Relaxed structures from a DFT study of interstitial H in amorphous In-Ga oxide (In:Ga = 3:1)

They can include metastable forms and reference structures, such as a clean host or a free molecule. Learned potentials proposed many of the starting structures, and made any amorphous part.

A periodic cell (Ga18HIn54O108, charge -1), relaxed in HSE06:
181
Lattice="13.3577 0 0 0 13.3577 0 0 0 13.3577" pbc="T T T"
In 1.033 8.686 0.043
Ga 11.644 10.296 0.026
O 8.726 2.234 0.081
O 0.125 10.515 0.145
In 13.293 4.648 0.243
In 8.259 6.708 0.159
O 11.625 8.511 0.509
O 11.62 5.89 0.587
O 8.276 8.716 0.6
O 2.792 10.166 0.655
O 6.339 6.107 0.776
O 11.759 3.07 0.856
Ga 11.552 13.15 0.864
O 3.576 2.481 1.024
In 10.115 4.386 1.033
O 10.69 11.503 0.977
Ga 4.344 9.284 1.249
In 1.364 1.569 1.341
In 1.406 11.769 1.302
O 13.297 13.302 1.313
O 6.473 3.096 1.516
In 6.563 11.937 1.555
O 1.358 4.544 1.691
O 4.952 13.199 1.68
In 2.657 6.149 1.839
O 1.195 7.688 1.777
O 9.36 6.209 1.971
In 8.127 1.972 2.058
O 4.09 7.703 2.137
O 10.547 0.5 2.243
O 5.445 10.329 2.224
Ga 4.808 3.173 2.27
In 11.386 7.138 2.289
Ga 8.366 9.019 2.361
O 7.81 0.021 2.472
O 9.534 3.291 2.74
O 8.05 10.772 2.749
O 2.276 0.327 2.849
O 4.224 4.862 2.769
In 5.721 6.525 2.804
In 11.426 2.256 2.873
In 9.723 12.048 2.927
O 0.146 2.276 3.09
O 0.847 10.751 3.149
O 12.12 5.385 3.437
O 7.068 8.176 3.414
O 9.8 8.359 3.363
In 1.09 8.678 3.506
In 4.239 0.252 3.592
In 0.561 4.301 3.61
O 11.157 10.87 3.801
O 4.956 2.194 3.855
O 12.487 8.078 3.932
O 1.765 6.035 4.022
O 6.993 5.452 4.069
In 8.701 6.632 4.091
In 6.283 10.22 4.147
Ga 7.369 0.125 4.332
Ga 12.861 11.339 4.285
O 5.855 12.46 4.36
O 7.587 1.959 4.529
O 12.924 13.119 4.532
In 1.28 1.017 4.568
H 9.631 5.125 4.596
O 2.038 3.209 4.789
In 3.352 4.934 4.789
O 8.853 12.581 4.82
O 10.831 2.253 4.883
O 4.666 6.656 4.915
O 4.351 10.025 4.875
In 10.905 9.181 5.051
In 9.121 3.445 5.186
In 12.49 6.37 5.294
O 1.937 8.757 5.295
O 3.106 0.009 5.503
Ga 6.046 2.68 5.482
O 10.627 7.166 5.766
O 7.508 10.202 5.818
In 11.781 0.768 5.95
O 4.827 4.041 5.937
In 3.855 8.243 5.865
O 12.711 10.305 5.891
O 13.027 4.52 6.092
In 6.263 5.738 6.067
In 3.715 11.432 6.128
Ga 8.857 11.537 6.334
O 0.446 1.437 6.448
O 7.354 3.853 6.441
O 7.875 7.143 6.361
O 5.716 1.295 6.682
O 9.993 10.099 6.689
In 1.352 3.299 6.812
O 10.58 12.681 6.835
O 9.85 4.396 7.027
Ga 7.249 8.829 7.01
In 0.853 9.31 6.968
O 2.443 5.15 7.088
O 0.013 7.318 7.109
O 5.42 8.77 7.193
In 9.569 6.408 7.441
O 2.178 10.835 7.394
In 3.753 0.798 7.46
In 11.714 3.828 7.592
O 4.835 12.308 7.585
O 11.292 1.809 7.728
O 2.775 7.976 7.748
O 7.984 12.466 7.705
Ga 1.605 6.579 7.795
In 11.535 11.057 7.797
O 3.037 2.621 7.885
O 5.296 6.088 7.931
Ga 6.807 0.512 7.961
In 4.242 4.312 8.025
O 13.176 12.443 8.103
O 8.23 1.705 8.269
In 9.758 0.347 8.503
O 0.165 3.146 8.59
In 7.764 3.679 8.694
O 7.854 8.941 8.722
Ga 1.427 11.839 8.727
In 13.014 1.048 8.845
O 10.334 7.732 8.796
O 12.869 9.657 8.762
In 4.622 7.911 8.934
O 5.732 3.346 9.018
O 2.57 13.249 9.047
O 11.794 5.273 9.205
In 12.317 7.479 9.205
O 8.742 5.428 9.396
O 9.992 11.462 9.381
O 0.925 6.505 9.519
In 4.928 11.688 9.525
O 5.923 0.371 9.624
Ga 8.468 10.459 9.625
O 11.32 0.299 9.831
O 4.319 9.757 9.872
In 0.345 4.495 10.098
In 8.816 7.565 10.286
O 6.862 11.163 10.276
O 1.156 11.284 10.491
O 4.209 6.823 10.629
Ga 13.045 10.173 10.645
In 5.496 2.24 10.715
O 0.44 1.196 10.766
In 10.364 4.783 10.819
O 7.659 2.83 10.916
O 2.222 4.543 10.896
O 10.507 2.74 10.993
O 12.551 8.447 11.109
Ga 10.714 12.535 11.1
In 2.178 0.124 11.165
O 8.972 0.054 11.157
O 8.825 9.476 11.169
In 2.232 6.617 11.344
O 3.978 12.131 11.421
O 3.572 1.772 11.542
In 7.011 12.84 11.483
O 10.371 6.721 11.572
O 11.619 10.99 11.612
Ga 9.087 1.84 11.668
O 12.447 4.244 11.695
O 7.183 7.285 11.697
O 2.077 8.671 11.665
In 3.534 10.099 11.783
In 12.383 2.109 12.061
O 5.254 4.083 12.072
In 5.26 6.314 12.334
In 7.107 9.488 12.34
O 6.112 1.064 12.442
O 11.281 0.397 12.539
Ga 11.909 7.228 12.495
In 3.06 3.628 12.567
O 0.403 6.619 12.621
O 8.821 4.835 12.796
In 7.09 3.582 12.923
O 5.083 9.044 12.881
O 7.063 11.47 13.028
O 0.98 2.76 13.057
O 3.274 5.807 13.157
In 4.26 0.652 13.31
O 2.266 13.29 13.342

A periodic cell (Ga18HIn54O108, charge -1), relaxed in r2SCAN:
181
Lattice="13.3577 0 0 0 13.3577 0 0 0 13.3577" pbc="T T T"
In 8.342 6.764 0.046
O 2.199 13.317 0.04
In 0.972 8.678 0.11
Ga 11.667 10.351 0.055
O 8.761 2.333 0.179
O 0.148 10.567 0.197
In 13.278 4.66 0.269
O 11.704 8.543 0.495
O 8.292 8.771 0.48
O 11.587 5.915 0.568
O 6.447 5.996 0.735
O 2.785 10.101 0.707
O 11.739 3.112 0.931
Ga 11.527 13.205 0.912
O 3.544 2.454 1.047
O 10.671 11.541 1.002
In 10.077 4.406 1.053
Ga 4.349 9.195 1.255
In 1.349 1.612 1.388
In 1.407 11.806 1.388
O 13.254 13.341 1.423
In 6.534 11.935 1.548
O 6.481 3.066 1.583
O 1.348 4.513 1.74
O 4.913 13.18 1.716
O 1.184 7.616 1.812
In 2.702 6.1 1.88
O 9.356 6.254 2.008
In 8.16 1.953 2.127
O 4.196 7.603 2.143
Ga 8.387 9.067 2.231
O 5.455 10.278 2.177
O 10.46 0.589 2.253
Ga 4.802 3.07 2.297
In 11.392 7.162 2.27
O 7.776 13.354 2.517
O 8.028 10.779 2.739
O 4.332 4.799 2.794
In 5.863 6.383 2.794
O 2.245 0.271 2.883
In 11.452 2.31 2.913
O 9.492 3.39 2.871
In 9.688 12.085 2.947
O 0.173 2.3 3.166
O 9.863 8.528 3.212
O 0.863 10.714 3.183
O 7.121 8.131 3.32
O 12.048 5.336 3.437
In 1.066 8.617 3.542
In 4.206 0.189 3.64
In 0.572 4.337 3.708
O 11.187 10.988 3.824
O 4.917 2.142 3.917
O 1.909 6 4.018
O 12.462 8.019 3.979
In 8.737 6.886 4.149
In 6.285 10.149 4.092
O 7.336 5.36 4.179
Ga 12.916 11.369 4.31
Ga 7.313 0.077 4.374
O 5.816 12.382 4.417
O 7.558 1.922 4.506
O 12.942 13.149 4.545
In 1.308 1.02 4.631
O 2.089 3.159 4.849
In 3.446 4.846 4.812
O 4.351 9.942 4.82
O 10.803 2.24 4.898
O 4.836 6.577 4.886
O 8.812 12.569 4.889
In 9.07 3.466 5.047
In 10.94 9.264 4.987
O 1.964 8.694 5.298
In 12.196 6.252 5.352
Ga 6.08 2.603 5.547
O 10.361 7.272 5.56
O 3.117 13.29 5.564
O 7.54 10.123 5.737
In 3.876 8.132 5.821
In 11.743 0.731 5.945
O 12.754 10.314 5.896
O 4.912 3.991 6.017
O 13.042 4.471 6.052
In 6.349 5.652 6.148
In 3.881 11.347 6.177
O 10.177 4.809 6.311
O 7.782 7.194 6.38
Ga 8.863 11.457 6.358
O 0.458 1.393 6.54
O 7.484 3.776 6.5
O 5.736 1.19 6.676
O 10.038 10.062 6.696
In 1.337 3.293 6.862
O 10.548 12.649 6.877
Ga 7.143 8.869 7.013
In 0.901 9.29 6.971
O 2.457 5.131 7.077
O 13.277 7.286 7.055
O 5.307 8.895 7.209
In 9.494 6.47 7.447
O 2.249 10.829 7.391
In 3.765 0.789 7.461
In 11.555 3.82 7.562
O 4.992 12.294 7.627
O 11.25 1.781 7.696
Ga 1.53 6.54 7.728
O 2.701 7.952 7.72
In 11.558 11.031 7.833
O 5.208 6.156 7.898
O 7.909 12.067 7.863
Ga 6.705 0.18 7.968
O 3.036 2.607 7.962
In 4.235 4.332 8.121
O 13.212 12.421 8.141
O 8.099 1.4 8.225
In 9.779 0.33 8.576
O 0.067 3.185 8.572
H 9.691 3.508 8.701
O 10.36 7.865 8.681
O 7.799 9.023 8.685
Ga 1.471 11.799 8.737
In 13.023 1.064 8.801
In 7.857 3.466 8.765
O 12.957 9.666 8.775
In 4.529 7.972 8.944
O 5.783 3.351 9.029
O 11.705 5.309 9.144
O 2.756 13.104 9.11
In 12.302 7.495 9.166
O 8.674 5.655 9.322
O 10.026 11.535 9.425
O 0.894 6.507 9.482
Ga 8.36 10.626 9.495
In 4.759 11.762 9.632
O 5.871 0.341 9.695
O 11.361 0.379 9.902
O 4.154 9.81 9.905
In 0.3 4.517 10.088
In 8.811 7.689 10.203
O 6.732 11.133 10.349
O 1.194 11.312 10.534
O 4.158 6.848 10.626
O 0.488 1.246 10.715
Ga 13.107 10.146 10.685
In 5.499 2.253 10.753
In 10.258 4.809 10.751
O 2.213 4.55 10.865
O 7.664 2.811 10.977
O 10.496 2.771 11.115
O 12.504 8.437 11.084
O 8.808 9.6 11.055
Ga 10.737 12.537 11.118
In 2.134 0.098 11.217
O 8.979 0.064 11.219
In 2.185 6.634 11.347
In 6.993 12.86 11.502
O 3.554 1.758 11.555
O 10.302 6.776 11.574
O 11.675 11.006 11.632
O 3.954 12.151 11.616
O 12.42 4.296 11.695
O 7.15 7.35 11.655
O 1.945 8.707 11.662
Ga 9.092 1.845 11.775
In 3.452 10.092 11.867
In 12.383 2.125 12.014
O 5.228 4.098 12.073
In 7.058 9.539 12.207
In 5.248 6.411 12.352
O 6.118 1.084 12.511
Ga 11.883 7.231 12.465
O 11.294 0.413 12.569
In 3.051 3.631 12.558
O 0.385 6.617 12.629
O 8.835 4.855 12.752
O 5.044 8.937 12.86
In 7.055 3.669 13.003
O 7.062 11.472 13.036
O 0.946 2.77 13.056
O 3.265 5.821 13.166
In 4.237 0.596 13.305

A periodic cell (Ga18HIn54O108, charge -1), relaxed in HSE06:
181
Lattice="13.3577 0 0 0 13.3577 0 0 0 13.3577" pbc="T T T"
Ga 11.643 10.316 0.019
O 2.234 13.293 0.022
In 0.971 8.653 0.063
O 8.733 2.307 0.205
In 8.236 6.742 0.172
O 0.127 10.517 0.153
In 13.261 4.654 0.258
O 11.647 8.518 0.467
O 8.284 8.753 0.528
O 11.579 5.91 0.575
O 2.793 10.129 0.677
O 6.346 6.081 0.806
Ga 11.57 13.162 0.903
O 3.551 2.475 1.044
O 11.721 3.136 0.957
O 10.687 11.521 0.981
In 10.072 4.416 1.083
Ga 4.347 9.234 1.263
In 1.41 11.745 1.317
In 1.352 1.564 1.384
O 13.3 13.28 1.408
In 6.542 11.951 1.547
O 6.456 3.098 1.575
O 1.338 4.561 1.703
O 4.938 13.208 1.714
O 1.204 7.661 1.793
In 2.691 6.131 1.872
In 8.108 1.999 2.149
O 9.364 6.248 2.063
O 4.148 7.66 2.174
O 5.441 10.319 2.204
O 10.537 0.546 2.253
Ga 4.785 3.121 2.305
In 11.378 7.163 2.266
Ga 8.373 9.093 2.272
O 7.802 0.026 2.489
O 8.029 10.814 2.732
O 4.294 4.834 2.812
In 5.8 6.455 2.848
O 2.282 0.334 2.895
In 11.444 2.293 2.906
O 9.481 3.375 2.902
In 9.715 12.082 2.926
O 0.166 2.301 3.136
O 9.848 8.527 3.232
O 0.871 10.713 3.15
O 12.076 5.353 3.442
O 7.107 8.181 3.355
In 1.07 8.629 3.53
In 4.228 0.224 3.636
In 0.579 4.338 3.652
O 11.2 10.969 3.792
O 4.937 2.167 3.905
O 1.876 6.01 4.003
O 12.466 8.029 3.953
In 6.267 10.196 4.114
O 7.259 5.442 4.166
In 8.72 6.892 4.158
Ga 7.349 0.072 4.34
Ga 12.922 11.366 4.276
O 5.835 12.418 4.392
O 7.56 1.91 4.524
In 1.307 1.042 4.609
O 12.972 13.134 4.554
O 2.066 3.198 4.831
In 3.412 4.886 4.823
O 8.835 12.554 4.85
O 10.822 2.206 4.891
O 4.786 6.607 4.919
O 4.356 9.987 4.881
In 10.944 9.258 4.971
In 9.099 3.395 5.099
In 12.248 6.278 5.33
O 1.957 8.708 5.291
Ga 6.071 2.615 5.544
O 10.386 7.238 5.545
O 3.121 13.318 5.557
In 3.869 8.177 5.843
O 7.514 10.136 5.756
O 12.748 10.311 5.867
In 11.787 0.727 5.951
O 4.905 4.014 5.987
O 13.039 4.504 6.08
In 6.337 5.672 6.135
In 3.799 11.389 6.184
Ga 8.843 11.463 6.332
O 10.138 4.757 6.36
O 7.799 7.189 6.382
O 0.465 1.417 6.499
O 7.47 3.781 6.476
O 5.706 1.227 6.703
O 10.034 10.078 6.654
In 1.338 3.3 6.845
O 10.565 12.659 6.85
Ga 7.162 8.862 7.026
In 0.873 9.29 6.953
O 2.456 5.134 7.081
O 13.296 7.299 7.058
O 5.337 8.831 7.227
In 9.502 6.459 7.431
O 2.194 10.833 7.391
In 3.743 0.789 7.473
In 11.595 3.819 7.536
O 4.934 12.298 7.63
O 11.256 1.795 7.682
Ga 1.542 6.549 7.731
O 2.715 7.953 7.72
In 11.54 11.037 7.798
O 7.921 12.186 7.782
O 3.044 2.62 7.926
O 5.233 6.116 7.912
Ga 6.711 0.25 7.965
In 4.261 4.306 8.081
O 13.171 12.445 8.137
O 8.109 1.457 8.254
In 9.751 0.311 8.516
O 0.096 3.155 8.572
O 10.362 7.812 8.693
O 7.841 9.004 8.69
O 12.902 9.669 8.746
Ga 1.429 11.82 8.732
In 12.987 1.064 8.831
In 7.853 3.496 8.787
H 9.707 3.503 8.835
In 4.538 7.927 8.945
O 5.787 3.357 9.059
O 11.75 5.282 9.11
O 2.678 13.15 9.081
In 12.303 7.481 9.177
O 8.665 5.639 9.302
O 10.001 11.522 9.403
O 0.902 6.492 9.48
Ga 8.414 10.55 9.561
In 4.828 11.714 9.609
O 5.884 0.33 9.69
O 11.291 0.397 9.878
O 4.231 9.772 9.902
In 0.336 4.5 10.065
In 8.815 7.614 10.236
O 6.797 11.141 10.332
O 1.154 11.289 10.502
O 4.174 6.824 10.635
Ga 13.052 10.164 10.645
O 0.47 1.198 10.731
In 10.314 4.756 10.662
In 5.502 2.233 10.754
O 2.209 4.538 10.9
O 7.667 2.795 11.003
O 12.53 8.441 11.078
O 8.812 9.516 11.097
Ga 10.732 12.565 11.126
In 2.164 0.101 11.193
O 10.509 2.781 11.223
O 8.985 0.049 11.302
In 2.201 6.608 11.352
O 10.382 6.682 11.478
O 3.937 12.121 11.529
In 7.005 12.843 11.507
O 3.561 1.764 11.564
O 11.632 11.004 11.606
O 12.478 4.263 11.671
O 7.155 7.315 11.707
O 2.022 8.659 11.682
Ga 9.093 1.836 11.806
In 3.49 10.072 11.841
In 12.414 2.119 12.036
O 5.242 4.089 12.095
In 7.077 9.505 12.259
In 5.246 6.361 12.353
O 6.1 1.055 12.492
Ga 11.877 7.205 12.452
O 11.359 0.396 12.569
In 3.052 3.629 12.578
O 0.375 6.617 12.621
O 8.774 4.878 12.863
O 5.063 8.984 12.882
In 7.063 3.625 12.991
O 7.034 11.455 13.035
O 0.937 2.741 13.092
O 3.269 5.809 13.172
In 4.237 0.63 13.327
